Relaxed crystal structures

InAlSeS2 (Cc), relaxed in r2SCAN:
{"group": "Cc", "cell": {"a": 11.848, "b": 6.988, "c": 7.358, "beta": 121.27}, "sites": [["In", "4a", 0.132, 0.1139, 0.395], ["Al", "4a", 0.4738, 0.0603, 0.3991], ["Se", "4a", -0.015, 0.1019, -0.0154], ["S", "4a", 0.3481, 0.0601, 0.0313], ["S", "4a", 0.6661, 0.0804, 0.0634]]}

YAlSe3 (Pnma), relaxed in r2SCAN:
{"group": "Pnma", "cell": {"a": 9.236, "b": 3.909, "c": 13.259}, "sites": [["Y", "4c", 0.2418, 0.25, 0.0068], ["Al", "4c", 0.1121, 0.25, 0.7701], ["Se", "4c", 0.9364, 0.25, 0.8979], ["Se", "4c", 0.0611, 0.25, 0.5964], ["Se", "4c", 0.7429, 0.25, 0.1766]]}
